Relaxed structures from a DFT study of the reaction Si-O + NH3 → Si-NH2 + H-O of one molecule with one Si-O bond in organosilicate glass (SiCOH) with one methyl group to three Si (modelled as Si30C10O55H30)

They can include metastable forms, forms that only their symmetry keeps from distorting, and reference structures, such as a clean host or a free molecule. Many lattices were held, and may come from another functional. Learned potentials proposed many of the starting structures, and made any amorphous part.

A cell of the film with the gas or its products, at a minimum along the reaction's path (10 C, 33 H, 1 N, 55 O and 30 Si atoms), relaxed in r2SCAN+rVV10:
129
Lattice="11.9381 -0.1924 -0.2767 -0.1928 12.2302 -0.2485 -0.2786 -0.251 11.684" pbc="T T T"
O 3.149 9.227 -0.185
C 9.11 9.996 -0.197
O 5.786 3.267 0.099
O 3.304 4.206 0.069
O 1.474 11.213 0.06
O 2.498 6.707 0.244
Si 7.374 10.374 0.244
Si 4.226 2.894 0.297
H -0.013 1.522 0.441
O 0.762 4.752 0.357
O 4.985 7.46 0.631
H 9.755 10.135 0.673
O 7.728 4.891 0.802
Si 2.255 5.198 0.81
O 10.325 5.329 0.9
O 7.248 11.817 1.018
H 1.489 2.058 1.201
C 0.612 1.419 1.331
O 6.824 9.265 1.303
H 9.498 2.305 1.414
Si 0.939 11.922 1.409
Si 9.056 4.728 1.72
O 11.653 10.813 1.717
H 0.002 7.853 1.846
Si 5.806 8.132 1.826
O 4.056 2.456 1.873
H 0.052 1.809 2.187
C 9.373 2.995 2.256
H 1.605 8.448 2.325
C 2.414 5.132 2.642
O 6.64 6.991 2.567
O 2.084 11.917 2.587
Si 6.74 -0.005 2.656
O 6.394 1.563 2.681
C 0.57 8.317 2.66
O 5.178 11.386 2.659
H 8.528 2.637 2.853
H 10.283 2.957 2.865
O 4.729 8.782 2.856
H 2.255 4.11 3.002
H 3.409 5.45 2.968
Si 5.087 2.427 3.108
O 8.83 5.628 3.058
H 1.676 5.781 3.12
Si -0.191 9.899 3.19
O 10.223 9.465 3.406
O 5.598 3.913 3.505
H 0.582 7.63 3.514
Si 7.675 6.554 3.708
Si 4.791 10.169 3.668
O 7.541 11.919 3.67
Si 2.084 11.41 4.134
O 4.39 1.768 4.41
O 8.373 7.832 4.377
O 3.374 10.453 4.363
O 0.71 10.589 4.387
Si 9.449 8.966 4.724
O 5.99 10.072 4.772
O 6.852 5.789 4.864
Si 5.99 4.435 5.002
Si 7.288 11.017 5.002
H 8.43 1.555 5.2
H 10.118 5.357 5.288
O 8.631 10.213 5.339
O 2.393 0.424 5.42
H 9.607 2.586 5.732
O 6.891 3.273 5.677
Si 3.669 1.35 5.793
O 4.6 4.73 5.789
O 10.511 8.448 5.806
N 8.871 1.945 6.035
C 10.032 5.66 6.338
O 7.228 -0.252 6.506
H 9.324 1.193 6.553
O 3.178 2.653 6.612
H 8.973 5.811 6.575
O 0.654 7.11 6.563
O 4.693 0.499 6.709
Si 11.013 7.177 6.668
Si 3.615 4.174 6.955
H 10.395 4.846 6.976
O 2.257 5.05 7.063
Si 7.603 3.015 7.192
H 7.462 9.073 7.285
Si 6.105 0.387 7.487
Si 1.825 6.542 7.529
O 3.151 7.481 7.451
O 7.014 4.47 7.779
O 6.681 1.833 7.887
O 8.983 3.09 8.154
O 5.619 6.639 8.16
O 10.925 7.604 8.243
C 7.647 9.425 8.305
H 2.197 9.735 8.338
H 8.492 10.117 8.275
O 4.428 4.27 8.359
Si 4.383 7.631 8.502
O 4.862 9.162 8.533
O 5.753 11.641 8.51
Si 5.824 5.093 8.636
H 1.197 11.114 8.802
H 7.951 8.547 8.886
O 1.198 6.544 9.038
Si 6.093 10.121 9.006
C 2.045 10.491 9.113
H 2.935 11.124 9.136
H 8.887 0.321 9.355
H 10.618 0.705 9.467
Si 9.178 2.71 9.716
Si -0.039 7.354 9.744
H 3.655 1.616 9.804
C 9.631 0.929 9.884
O 3.809 7.117 9.913
O 6.165 5.031 10.216
O 10.334 3.662 10.347
O 7.794 2.941 10.532
O 11.094 6.199 10.472
O 0.442 8.664 10.554
O 6.117 10.155 10.631
H 9.214 10.387 10.688
C 3.498 1.284 10.837
Si 1.642 9.763 10.753
H 9.619 0.612 10.932
H 2.457 0.966 10.937
H 4.142 0.416 11.013
Si 6.722 3.912 11.246
H 8.927 8.705 11.157
Si 10.972 4.808 11.283
Si 3.388 7.442 11.423

A cell of the film with the gas or its products, at a minimum along the reaction's path (10 C, 33 H, 1 N, 55 O and 30 Si atoms), relaxed in r2SCAN+rVV10:
129
Lattice="11.9381 -0.1924 -0.2767 -0.1928 12.2302 -0.2485 -0.2786 -0.251 11.684" pbc="T T T"
C 9.12 9.803 -0.17
Si 3.549 7.744 -0.141
O 3.004 9.267 -0.026
O 1.3 11.237 0.032
O 5.812 3.182 0.095
O 3.366 4.232 0.136
O 0.776 4.638 0.146
H 11.809 1.408 0.247
O 2.395 6.69 0.252
Si 7.418 10.294 0.297
Si 4.245 2.894 0.392
H 9.762 9.833 0.713
Si 2.188 5.155 0.768
O 10.341 5.171 0.759
O 4.816 7.492 0.81
O 7.739 4.807 0.862
O 7.404 11.721 1.105
H 1.401 2.106 1.246
O 6.796 9.185 1.311
C 0.526 1.466 1.387
Si 0.848 11.962 1.409
H 9.399 2.275 1.673
Si 9.114 4.721 1.726
O 11.587 10.848 1.747
H 11.646 7.669 1.754
Si 5.774 8.109 1.932
O 4.129 2.549 1.995
H 0.007 1.801 2.292
C 9.408 3.058 2.44
H 1.366 8.397 2.365
O 2.054 11.937 2.53
O 6.466 1.512 2.616
C 2.165 5.071 2.606
O 6.603 6.907 2.592
Si 6.843 -0.046 2.696
O 5.27 11.355 2.679
C 0.354 8.335 2.78
H 10.378 3.012 2.946
H 2.025 4.039 2.945
O 8.967 5.813 2.934
H 3.107 5.44 3.028
H 1.351 5.677 3.012
Si 11.665 9.799 2.987
O 4.85 8.787 3.08
Si 5.226 2.397 3.161
H 8.633 2.808 3.171
O 10.141 9.71 3.53
O 5.849 3.828 3.599
Si 7.756 6.599 3.666
H 0.398 7.688 3.664
O 7.602 11.933 3.745
Si 4.835 10.236 3.777
H 10.219 0.277 4.129
Si 2.077 11.487 4.092
O 8.309 7.965 4.306
O 3.368 10.539 4.346
O 0.715 10.663 4.401
N 10.975 0.854 4.5
O 4.572 1.731 4.484
Si 9.372 9.07 4.789
O 7.099 5.737 4.871
O 5.943 10.283 4.973
H 11.496 0.267 5.15
H 10.525 1.575 5.062
Si 6.238 4.394 5.064
Si 7.294 11.176 5.148
H 10.182 5.316 5.238
O 2.403 0.529 5.348
O 8.557 10.256 5.526
Si 3.703 1.375 5.803
O 7.175 3.282 5.835
O 10.457 8.435 5.781
O 4.857 4.694 5.869
C 10.121 5.618 6.288
O 0.687 7.185 6.507
O 7.246 0.008 6.584
O 3.264 2.723 6.587
H 9.064 5.724 6.555
Si 11.031 7.177 6.614
O 4.613 0.461 6.785
Si 3.706 4.24 6.931
H 10.535 4.807 6.898
O 2.382 5.172 6.896
H 7.402 9.102 7.338
Si 7.377 3.151 7.447
Si 1.857 6.602 7.466
O 3.147 7.591 7.511
Si 6.032 0.474 7.559
O 6.361 2 7.996
O 8.861 2.831 8.016
O 6.969 4.611 8.005
O 10.93 7.591 8.19
O 5.572 6.763 8.331
H 8.479 10.112 8.311
O 4.369 4.389 8.415
C 7.612 9.448 8.353
H 2.192 9.771 8.383
Si 4.323 7.763 8.615
O 4.819 9.285 8.624
O 5.786 11.72 8.583
Si 5.717 5.224 8.814
H 7.892 8.562 8.933
H 1.183 11.138 8.856
O 1.196 6.503 8.961
Si 6.096 10.193 9.078
C 2.024 10.507 9.173
H 2.91 11.143 9.232
H 8.729 0.249 9.497
H 10.473 0.563 9.54
Si 9.134 2.634 9.637
Si -0.039 7.315 9.683
C 9.508 0.865 9.96
H 3.64 1.504 9.968
O 3.733 7.265 10.023
O 10.328 3.621 10.115
O 7.771 3.054 10.418
O 6.042 5.089 10.386
O 11.084 6.139 10.381
O 0.419 8.619 10.516
O 6.152 10.211 10.7
Si 1.551 9.771 10.791
H 9.288 10.215 10.767
H 9.508 0.645 11.033
C 3.438 1.247 11.015
H 2.377 1.005 11.103
Si 10.973 4.711 11.125
H 8.858 8.532 11.114
H 4.019 0.35 11.257
Si 6.705 3.907 11.288

A cell of the film with the gas or its products, at a minimum along the reaction's path (10 C, 33 H, 1 N, 55 O and 30 Si atoms), relaxed in r2SCAN+rVV10:
129
Lattice="11.9381 -0.1924 -0.2767 -0.1928 12.2302 -0.2485 -0.2786 -0.251 11.684" pbc="T T T"
Si 11.231 4.994 -0.229
Si 3.72 7.571 -0.221
H 8.984 8.94 -0.172
O 3.196 9.103 -0.173
O 5.713 3.259 0.029
O 3.225 4.123 0.034
C 8.957 10.019 0.023
Si 4.162 2.808 0.09
O 2.488 6.603 0.148
Si 7.209 10.571 0.116
O 1.543 11.111 0.185
O 0.732 4.699 0.54
H 0.136 1.457 0.564
O 7.704 4.835 0.764
Si 2.26 5.143 0.838
O 4.878 7.281 0.872
O 6.352 9.458 0.923
O 6.995 11.986 0.917
O 10.281 5.387 1.024
H 9.474 10.19 0.972
H 9.516 2.287 1.414
C 0.658 1.293 1.508
H 1.552 1.923 1.516
Si 0.975 11.786 1.544
O 3.981 2.146 1.575
Si 8.995 4.696 1.752
Si 5.785 8.238 1.786
O 11.694 10.648 1.83
H 0.333 7.694 1.971
H 0.009 1.633 2.321
C 9.355 2.963 2.258
O 7.024 7.417 2.391
H 1.862 8.505 2.37
Si 6.637 0.065 2.645
C 2.412 5.185 2.667
O 2.113 11.756 2.724
O 6.265 1.627 2.802
H 8.523 2.567 2.849
C 0.867 8.246 2.751
O 5.12 11.428 2.775
Si 4.845 2.416 2.91
H 10.258 2.947 2.879
H 3.23 5.811 3.026
O 4.845 8.793 2.987
O 5.131 4.016 3.095
H 2.531 4.182 3.086
O 8.69 5.533 3.113
H 1.475 5.588 3.06
Si -0.078 9.721 3.287
O 10.363 9.084 3.453
O 7.603 11.871 3.464
H 1.011 7.591 3.616
Si 7.628 6.622 3.651
Si 4.842 10.188 3.793
O 3.961 1.881 4.144
Si 2.111 11.296 4.285
O 6.442 5.892 4.476
O 3.423 10.363 4.526
O 0.736 10.462 4.525
Si 5.497 4.584 4.587
O 8.407 7.659 4.613
Si 9.504 8.833 4.793
O 6.088 10.174 4.85
Si 7.439 11.084 4.875
O 8.74 10.203 5.167
H 7.12 3.092 5.272
O 6.139 3.323 5.346
H 10.365 5.407 5.306
O 2.429 0.336 5.539
O 4.175 4.937 5.47
H 8.887 1.837 5.647
H 9.271 3.453 5.592
Si 3.644 1.413 5.65
N 8.563 2.776 5.867
O 10.51 8.452 5.986
O 7.493 -0.051 6.296
O 4.928 0.69 6.315
C 10.234 5.629 6.372
O 3.177 2.68 6.538
H 9.164 5.709 6.586
O 0.767 7.199 6.719
Si 3.579 4.224 6.811
Si 11.107 7.19 6.795
H 10.647 4.8 6.959
Si 6.251 0.477 7.205
O 2.231 5.012 7.249
H 7.606 9.015 7.183
Si 7.96 2.961 7.48
O 3.292 7.376 7.576
O 7.324 4.446 7.68
Si 1.904 6.542 7.675
O 6.808 1.862 7.825
O 4.665 4.271 8.023
H 8.571 10.232 8.037
O 5.826 6.609 8.136
O 5.735 11.603 8.078
C 7.766 9.5 8.151
O 10.97 7.552 8.379
H 2.126 9.539 8.444
O 9.216 2.751 8.472
Si 6.031 5.03 8.475
O 5.002 9.104 8.532
Si 4.57 7.561 8.562
H 8.117 8.722 8.838
Si 6.183 10.2 8.774
H 1.131 10.935 8.861
O 1.294 6.587 9.186
C 1.98 10.325 9.192
H 2.873 10.954 9.177
H 3.536 1.833 9.467
H 8.939 0.065 9.827
H 10.674 0.411 9.929
Si -0.013 7.282 9.887
O 4.098 7.046 10.018
Si 9.261 2.434 10.065
O 6.307 4.839 10.054
C 9.694 0.673 10.339
O 6.255 10.534 10.352
H 4.188 0.527 10.475
C 3.476 1.359 10.453
O 11.098 6.034 10.501
H 2.468 0.953 10.578
O 7.779 2.704 10.664
O 10.308 3.483 10.693
O 0.402 8.567 10.773
Si 1.637 9.647 10.866
H 9.255 10.263 10.923
Si 6.728 3.797 11.221
H 9.67 0.398 11.397

A cell of the film after the reaction (10 C, 33 H, 1 N, 55 O and 30 Si atoms), relaxed in r2SCAN+rVV10:
129
Lattice="11.9381 -0.1924 -0.2767 -0.1928 12.2302 -0.2485 -0.2786 -0.251 11.684" pbc="T T T"
Si 11.236 5.002 -0.225
Si 3.716 7.577 -0.229
H 9.005 8.946 -0.209
O 3.194 9.109 -0.194
O 3.243 4.134 0.034
C 8.976 10.019 0.018
Si 4.171 2.812 0.099
O 5.725 3.256 0.054
Si 7.229 10.568 0.122
O 2.486 6.611 0.153
O 1.546 11.118 0.176
H 0.2 1.476 0.519
O 0.741 4.692 0.519
O 7.725 4.838 0.759
Si 2.264 5.146 0.832
O 4.881 7.298 0.856
O 6.387 9.455 0.945
O 7.02 11.984 0.921
O 10.303 5.383 1.044
H 9.486 10.163 0.976
H 9.533 2.287 1.416
C 0.66 1.301 1.492
Si 0.975 11.793 1.533
H 1.55 1.934 1.565
O 3.975 2.152 1.583
Si 9.007 4.694 1.758
Si 5.791 8.235 1.786
O 11.694 10.656 1.821
H 0.308 7.696 1.963
H -0.04 1.627 2.267
C 9.354 2.958 2.26
O 7.013 7.391 2.391
H 1.843 8.497 2.356
Si 6.647 0.066 2.643
C 2.404 5.184 2.662
C 0.848 8.246 2.741
O 2.11 11.766 2.716
O 6.268 1.627 2.794
H 8.508 2.56 2.83
O 5.129 11.424 2.761
Si 4.847 2.413 2.915
H 10.242 2.936 2.902
H 3.216 5.814 3.027
O 4.849 8.791 2.985
O 5.13 4.013 3.105
H 2.527 4.182 3.083
O 8.693 5.526 3.12
H 1.463 5.582 3.05
Si -0.084 9.728 3.278
O 10.354 9.103 3.451
O 7.603 11.881 3.477
H 0.99 7.591 3.607
Si 7.627 6.613 3.656
Si 4.844 10.19 3.784
O 3.973 1.868 4.151
Si 2.109 11.299 4.274
O 6.446 5.883 4.49
O 3.423 10.367 4.51
O 0.738 10.462 4.514
Si 5.496 4.579 4.597
O 8.402 7.664 4.604
Si 9.498 8.838 4.79
O 6.084 10.176 4.847
Si 7.433 11.088 4.883
O 8.733 10.204 5.175
H 7.114 3.08 5.287
H 10.357 5.399 5.302
O 6.13 3.314 5.356
O 2.424 0.333 5.537
O 4.171 4.936 5.475
H 8.879 1.834 5.649
H 9.252 3.453 5.596
Si 3.64 1.409 5.657
N 8.551 2.771 5.874
O 10.505 8.448 5.98
O 7.482 -0.054 6.309
O 4.914 0.686 6.34
C 10.227 5.623 6.368
O 3.165 2.679 6.534
H 9.157 5.699 6.584
O 0.759 7.195 6.717
Si 3.572 4.221 6.814
Si 11.099 7.185 6.791
H 10.643 4.796 6.956
Si 6.241 0.471 7.223
H 7.591 9.005 7.184
O 2.225 5.01 7.253
Si 7.954 2.952 7.49
O 3.285 7.377 7.571
O 7.321 4.438 7.692
Si 1.897 6.542 7.674
O 6.8 1.857 7.841
O 4.658 4.262 8.026
H 8.563 10.225 8.025
O 5.819 6.599 8.136
C 7.761 9.492 8.149
O 5.731 11.596 8.097
O 10.958 7.544 8.376
H 2.126 9.559 8.428
O 9.215 2.738 8.473
Si 6.023 5.022 8.48
O 5 9.095 8.54
Si 4.563 7.553 8.56
H 8.12 8.716 8.834
Si 6.182 10.19 8.784
H 1.137 10.959 8.848
O 1.287 6.59 9.185
C 1.982 10.343 9.178
H 2.879 10.968 9.165
H 3.522 1.842 9.476
H 8.959 0.067 9.85
H 10.691 0.429 9.927
Si -0.019 7.29 9.885
O 4.084 7.032 10.01
Si 9.264 2.438 10.069
O 6.295 4.831 10.061
C 9.715 0.683 10.352
O 6.258 10.514 10.364
H 4.225 0.548 10.468
C 3.492 1.363 10.461
O 11.101 6.054 10.519
H 2.496 0.93 10.603
O 7.779 2.698 10.665
O 10.296 3.507 10.685
O 0.399 8.586 10.754
Si 1.638 9.659 10.85
H 9.281 10.287 10.938
Si 6.733 3.796 11.228
H 9.709 0.411 11.41

A cell of the film after the gas was taken out (10 C, 30 H, 55 O and 30 Si atoms), relaxed in r2SCAN+rVV10:
125
Lattice="11.9381 -0.1924 -0.2767 -0.1928 12.2302 -0.2485 -0.2786 -0.251 11.684" pbc="T T T"
Si 3.565 7.723 -0.182
C 9.136 9.786 -0.214
O 3.015 9.244 -0.069
O 5.825 3.159 0.047
O 1.292 11.195 0.004
O 3.377 4.202 0.095
O 0.79 4.615 0.111
O 2.411 6.666 0.202
Si 7.436 10.279 0.256
H -0.01 1.599 0.369
Si 4.261 2.869 0.354
Si 2.205 5.134 0.725
O 10.352 5.143 0.715
H 9.785 9.836 0.663
O 7.754 4.76 0.836
O 4.828 7.472 0.777
O 7.424 11.705 1.063
H 1.488 2.095 1.157
C 0.594 1.478 1.272
O 6.81 9.169 1.267
Si 0.865 11.967 1.359
H 11.729 7.75 1.618
H 9.494 2.26 1.685
Si 9.133 4.701 1.695
O 11.568 10.928 1.734
Si 5.788 8.096 1.894
O 4.149 2.535 1.96
H 0.031 1.879 2.119
H 1.43 8.506 2.271
C 9.451 3.053 2.44
O 2.066 11.94 2.484
O 6.492 1.504 2.564
C 2.189 5.064 2.563
O 6.616 6.895 2.556
O 5.287 11.348 2.633
Si 6.866 -0.056 2.654
C 0.414 8.405 2.669
H 2.061 4.034 2.913
O 8.983 5.807 2.888
Si 11.674 9.832 2.936
H 10.403 3.061 2.981
H 3.129 5.445 2.979
H 1.371 5.668 2.968
O 4.862 8.78 3.037
Si 5.255 2.386 3.12
H 8.663 2.786 3.15
H 0.463 7.728 3.53
O 10.159 9.674 3.477
O 5.87 3.821 3.556
Si 7.774 6.589 3.627
Si 4.853 10.231 3.733
O 7.614 11.929 3.707
Si 2.095 11.486 4.048
O 8.325 7.951 4.27
O 3.382 10.536 4.297
O 4.612 1.718 4.446
O 0.723 10.682 4.357
Si 9.392 9.057 4.746
O 7.124 5.723 4.831
O 5.959 10.273 4.929
Si 6.258 4.383 5.024
Si 7.313 11.166 5.104
H 10.2 5.312 5.184
O 2.425 0.54 5.287
O 8.575 10.244 5.479
O 10.477 8.426 5.742
Si 3.731 1.367 5.759
O 7.187 3.267 5.795
O 4.878 4.69 5.829
C 10.144 5.606 6.237
O 7.261 -0.011 6.548
O 3.292 2.715 6.542
H 9.089 5.708 6.511
O 0.71 7.176 6.468
Si 11.051 7.165 6.569
O 4.625 0.443 6.744
H 10.564 4.788 6.835
Si 3.73 4.232 6.892
O 2.4 5.156 6.856
H 7.415 9.086 7.295
Si 7.394 3.132 7.406
Si 1.876 6.586 7.427
Si 6.046 0.457 7.519
O 3.169 7.571 7.475
O 6.371 1.985 7.952
O 8.874 2.806 7.976
O 6.992 4.593 7.967
O 10.947 7.571 8.148
O 5.6 6.749 8.298
C 7.628 9.437 8.307
H 2.194 9.747 8.349
H 8.491 10.105 8.257
O 4.39 4.381 8.377
O 5.795 11.706 8.545
Si 4.346 7.745 8.578
O 4.835 9.269 8.586
Si 5.743 5.208 8.778
H 1.185 11.113 8.82
O 1.213 6.483 8.921
H 7.915 8.556 8.89
Si 6.112 10.179 9.036
C 2.025 10.483 9.139
H 2.911 11.117 9.199
H 8.735 0.218 9.468
H 10.479 0.527 9.48
Si 9.15 2.603 9.594
Si -0.028 7.287 9.64
C 9.523 0.833 9.916
H 3.673 1.46 9.939
O 3.757 7.244 9.985
O 10.348 3.583 10.078
O 11.093 6.106 10.332
O 7.79 3.024 10.382
O 6.07 5.068 10.351
O 0.425 8.586 10.483
O 6.17 10.196 10.658
H 9.294 10.187 10.707
Si 1.555 9.741 10.754
H 9.54 0.617 10.99
C 3.464 1.211 10.986
H 2.404 0.962 11.065
Si 10.986 4.681 11.082
H 8.877 8.509 11.089
H 4.048 0.318 11.239
Si 6.725 3.878 11.249

A cell of the film with the gas or its products, at a minimum along the reaction's path (10 C, 33 H, 1 N, 55 O and 30 Si atoms), relaxed in r2SCAN+rVV10:
129
Lattice="11.9381 -0.1924 -0.2767 -0.1928 12.2302 -0.2485 -0.2786 -0.251 11.684" pbc="T T T"
Si 11.219 4.975 -0.368
Si 3.638 7.605 -0.234
O 3.116 9.138 -0.155
C 9.084 9.911 -0.171
O 5.754 3.184 0.133
O 3.267 4.109 0.095
O 1.442 11.125 0.084
H 11.868 1.235 0.21
Si 4.196 2.803 0.329
O 2.473 6.615 0.271
Si 7.348 10.29 0.266
O 0.73 4.667 0.391
O 4.959 7.373 0.656
H 9.727 10.046 0.701
O 7.699 4.806 0.832
Si 2.226 5.107 0.839
O 10.295 5.253 0.933
O 7.219 11.734 1.038
H 1.453 1.971 1.196
O 6.796 9.182 1.324
C 0.581 1.333 1.359
H 9.461 2.222 1.433
Si 0.91 11.836 1.434
Si 9.027 4.643 1.749
O 11.624 10.729 1.744
Si 5.78 8.047 1.849
O 4.027 2.372 1.907
H -0.025 7.767 1.87
H 0.048 1.729 2.228
C 9.349 2.909 2.277
H 1.577 8.362 2.351
O 6.619 6.911 2.59
O 2.058 11.829 2.611
Si 6.715 -0.091 2.679
O 6.367 1.477 2.706
C 2.39 5.042 2.67
C 0.541 8.231 2.684
O 5.152 11.3 2.683
H 8.513 2.551 2.886
H 10.268 2.868 2.873
O 4.702 8.697 2.879
H 2.219 4.023 3.033
H 3.391 5.347 2.993
Si 5.062 2.34 3.138
O 8.798 5.537 3.091
H 1.662 5.702 3.149
Si -0.219 9.813 3.214
O 10.197 9.378 3.432
O 5.576 3.825 3.536
H 0.552 7.545 3.538
Si 7.647 6.471 3.736
Si 4.765 10.083 3.691
O 7.517 11.83 3.69
Si 2.057 11.323 4.157
O 4.368 1.682 4.441
O 8.348 7.746 4.407
O 3.349 10.367 4.388
O 0.684 10.501 4.411
Si 9.425 8.88 4.751
O 5.965 9.984 4.795
O 6.816 5.713 4.892
Si 5.97 4.349 5.031
Si 7.263 10.93 5.024
H 8.418 1.45 5.238
H 10.087 5.28 5.306
O 2.365 0.337 5.443
O 8.606 10.127 5.365
O 6.887 3.197 5.702
Si 3.642 1.262 5.82
H 9.595 2.475 5.784
O 4.579 4.632 5.822
O 10.489 8.363 5.832
N 8.848 1.843 6.077
O 7.007 11.893 6.278
C 10.004 5.576 6.358
H 9.286 1.091 6.609
O 3.147 2.562 6.642
H 8.945 5.726 6.599
O 0.627 7.019 6.588
O 4.664 0.409 6.737
Si 10.987 7.09 6.692
Si 3.588 4.081 6.986
H 10.369 4.757 6.989
O 2.233 4.962 7.089
Si 7.58 2.928 7.222
H 7.438 8.982 7.31
Si 6.079 0.299 7.51
O 3.122 7.395 7.476
Si 1.799 6.454 7.555
O 6.983 4.378 7.814
O 6.653 1.745 7.91
O 8.959 3.007 8.186
O 5.587 6.548 8.186
O 10.897 7.515 8.268
C 7.623 9.335 8.329
H 8.468 10.028 8.299
O 4.398 4.177 8.391
H 2.169 9.646 8.365
Si 4.355 7.543 8.527
O 5.729 11.551 8.532
O 4.838 9.073 8.556
Si 5.792 5.003 8.668
H 1.173 11.028 8.829
H 7.927 8.458 8.911
Si 6.069 10.032 9.029
O 1.171 6.456 9.064
C 2.018 10.402 9.141
H 2.91 11.032 9.166
H 8.839 0.238 9.395
H 10.574 0.609 9.503
Si 9.145 2.626 9.749
H 3.662 1.502 9.843
Si -0.068 7.265 9.77
C 9.589 0.843 9.92
O 3.779 7.033 9.939
O 6.13 4.948 10.248
O 10.299 3.574 10.388
O 11.064 6.11 10.496
O 7.757 2.859 10.558
O 0.412 8.575 10.58
O 6.091 10.07 10.654
H 9.193 10.303 10.717
Si 1.611 9.674 10.78
C 3.476 1.186 10.877
H 9.576 0.528 10.968
H 2.428 0.884 10.955
H 4.102 0.309 11.077
H 8.9 8.621 11.18
Si 6.689 3.829 11.277

A cell of the film with the gas or its products, at a minimum along the reaction's path (10 C, 33 H, 1 N, 55 O and 30 Si atoms), relaxed in r2SCAN+rVV10:
129
Lattice="11.9381 -0.1924 -0.2767 -0.1928 12.2302 -0.2485 -0.2786 -0.251 11.684" pbc="T T T"
Si 3.506 7.675 -0.18
C 9.07 9.732 -0.185
O 2.966 9.199 -0.078
O 1.243 11.137 0.034
O 5.759 3.12 0.059
O 3.314 4.167 0.103
O 0.724 4.575 0.119
O 2.344 6.627 0.205
H 0.086 1.575 0.288
Si 7.367 10.225 0.274
Si 4.194 2.83 0.358
Si 2.139 5.096 0.73
O 10.289 5.096 0.726
H 9.702 9.752 0.705
O 7.69 4.719 0.848
O 4.761 7.42 0.789
O 7.349 11.652 1.079
C 0.561 1.441 1.263
H 1.458 2.063 1.287
O 6.742 9.116 1.288
Si 0.81 11.928 1.373
H 11.67 7.725 1.601
H 9.411 2.209 1.691
Si 9.069 4.653 1.704
H 11.821 1.628 1.756
O 11.502 10.907 1.754
Si 5.718 8.041 1.909
O 4.079 2.491 1.964
H 1.369 8.484 2.258
C 9.381 3.002 2.447
O 2.002 11.899 2.511
O 6.413 1.448 2.584
C 2.123 5.031 2.57
O 6.546 6.842 2.573
Si 6.792 -0.11 2.67
C 0.353 8.376 2.656
O 5.215 11.292 2.654
H 2.004 4.002 2.924
O 8.918 5.754 2.903
Si 11.607 9.794 2.94
H 10.336 3.002 2.983
H 3.06 5.422 2.984
H 1.3 5.63 2.971
Si 5.175 2.334 3.131
O 4.791 8.723 3.054
H 8.594 2.743 3.162
H 0.405 7.691 3.51
O 10.092 9.619 3.479
O 5.801 3.761 3.576
Si 7.705 6.53 3.641
O 7.544 11.874 3.722
Si 4.784 10.173 3.752
Si 2.028 11.431 4.069
O 8.26 7.893 4.286
O 3.314 10.48 4.319
O 0.65 10.633 4.375
O 4.514 1.667 4.451
Si 9.329 8.999 4.749
O 7.056 5.663 4.846
O 5.895 10.214 4.945
Si 6.194 4.321 5.042
Si 7.248 11.109 5.117
H 10.129 5.261 5.205
O 2.348 0.475 5.327
O 8.518 10.19 5.486
O 10.421 8.383 5.748
Si 3.661 1.311 5.779
O 7.128 3.208 5.812
O 4.813 4.625 5.848
C 10.071 5.566 6.255
H 9.016 5.679 6.523
O 0.647 7.119 6.478
O 7.205 -0.071 6.566
O 3.225 2.654 6.571
Si 10.991 7.119 6.58
H 10.529 11.306 6.625
O 4.571 0.385 6.747
H 0.144 0.089 6.792
H 10.719 0.704 6.91
Si 3.666 4.173 6.915
H 10.482 4.752 6.864
O 2.338 5.1 6.877
N 11.28 -0.115 7.145
H 7.379 9.059 7.311
Si 7.334 3.072 7.424
Si 1.814 6.534 7.441
Si 5.986 0.399 7.534
O 3.107 7.519 7.483
O 6.307 1.927 7.966
O 8.813 2.732 7.994
O 6.935 4.534 7.984
O 10.889 7.531 8.157
O 5.54 6.693 8.294
C 7.577 9.397 8.332
H 8.438 10.07 8.306
O 4.332 4.324 8.396
H 2.113 9.715 8.354
Si 4.288 7.69 8.582
O 4.78 9.213 8.592
O 5.731 11.651 8.56
Si 5.685 5.157 8.789
H 1.1 11.08 8.833
O 1.15 6.438 8.934
H 7.86 8.508 8.905
Si 6.051 10.125 9.052
C 1.946 10.451 9.144
H 2.834 11.085 9.2
H 10.357 0.434 9.467
H 8.609 0.18 9.619
Si 9.089 2.545 9.619
Si -0.089 7.246 9.653
H 3.612 1.433 9.937
C 9.452 0.784 9.976
O 3.707 7.184 9.991
O 10.281 3.544 10.083
O 11.027 6.066 10.342
O 7.725 2.987 10.391
O 6.01 5.03 10.363
O 0.367 8.542 10.497
O 6.103 10.137 10.674
Si 1.497 9.7 10.758
H 9.248 10.149 10.762
H 2.326 0.947 11.048
C 3.39 1.181 10.981
H 9.545 0.61 11.053
Si 10.921 4.639 11.09
H 8.809 8.464 11.092
H 3.963 0.281 11.234
Si 6.661 3.837 11.261
